Relaxed crystal structures

RbTl2GeS3 (C2/m), relaxed in r2SCAN+rVV10:
{"group": "C2/m", "cell": {"a": 8.637, "b": 12.452, "c": 8.1, "beta": 112.66}, "sites": [["Rb", "4g", 0, 0.1579, 0], ["Tl", "4f", 0.25, 0.25, 0.5], ["Tl", "4i", 0.2973, 0, 0.8123], ["Ge", "4i", 0.3854, 0, 0.3529], ["S", "4i", 0.1399, 0, 0.3784], ["S", "8j", 0.0841, 0.3553, 0.7929]]}

Tl3S2 (Pm), relaxed in r2SCAN+rVV10:
{"group": "Pm", "cell": {"a": 6.875, "b": 4.089, "c": 10.568, "beta": 102.66}, "sites": [["Tl", "1a", 0, 0, 0], ["Tl", "1a", 0.1609, 0, 0.6211], ["Tl", "1a", 0.3341, 0, 0.3141], ["Tl", "1b", 0.4284, 0.5, 0.9251], ["Tl", "1b", 0.6183, 0.5, 0.6039], ["Tl", "1b", 0.8722, 0.5, 0.2847], ["S", "1a", 0.5977, 0, 0.8478], ["S", "1a", 0.7706, 0, 0.4561], ["S", "1b", 0.0607, 0.5, 0.8056], ["S", "1b", 0.4545, 0.5, 0.1643]]}

Tl3S2 (P21/m), relaxed in r2SCAN+rVV10:
{"group": "P2_1/m", "cell": {"a": 9.749, "b": 8.816, "c": 6.735, "beta": 98.15}, "sites": [["Tl", "2e", 0.803, 0.25, 0.4073], ["Tl", "2e", 0.1582, 0.25, 0.7526], ["Tl", "4f", 0.3317, 0.0561, 0.2973], ["Tl", "2a", 0, 0, 0], ["Tl", "2e", 0.5248, 0.25, -0.0325], ["S", "2e", 0.7871, 0.25, 0.7899], ["S", "2e", 0.0499, 0.25, 0.3425], ["S", "4f", 0.6573, 0.016, 0.2787]]}

RbTlGeS3 (C2/m), relaxed in r2SCAN+rVV10:
{"group": "C2/m", "cell": {"a": 12.91, "b": 6.743, "c": 9.463, "beta": 124.53}, "sites": [["Rb", "4i", 0.2035, 0, 0.8264], ["Tl", "4i", 0.4013, 0, 0.6124], ["Ge", "4i", 0.1169, 0, 0.1886], ["S", "4g", 0, 0.2481, 0], ["S", "4i", 0.1108, 0, 0.4125], ["S", "4i", 0.3055, 0, 0.2444]]}

Tl2S3 (Cmc21), relaxed in r2SCAN+rVV10:
{"group": "Cmc2_1", "cell": {"a": 6.942, "b": 10.314, "c": 7.269}, "sites": [["Tl", "4a", 0, 0.0722, 0], ["Tl", "4a", 0, 0.4074, 0.1892], ["S", "4a", 0, 0.2806, 0.6382], ["S", "8b", 0.2357, 0.3176, 0.8079]]}

Tl2S3 (Cc), relaxed in r2SCAN+rVV10:
{"group": "Cc", "cell": {"a": 6.903, "b": 10.382, "c": 7.204, "beta": 92.44}, "sites": [["Tl", "4a", 0, 0.0722, 0], ["Tl", "4a", -0.0504, 0.4062, 0.1947], ["S", "4a", 0.0024, 0.2818, 0.6314], ["S", "4a", 0.2289, 0.3599, 0.799], ["S", "4a", 0.7667, 0.2864, 0.8004]]}
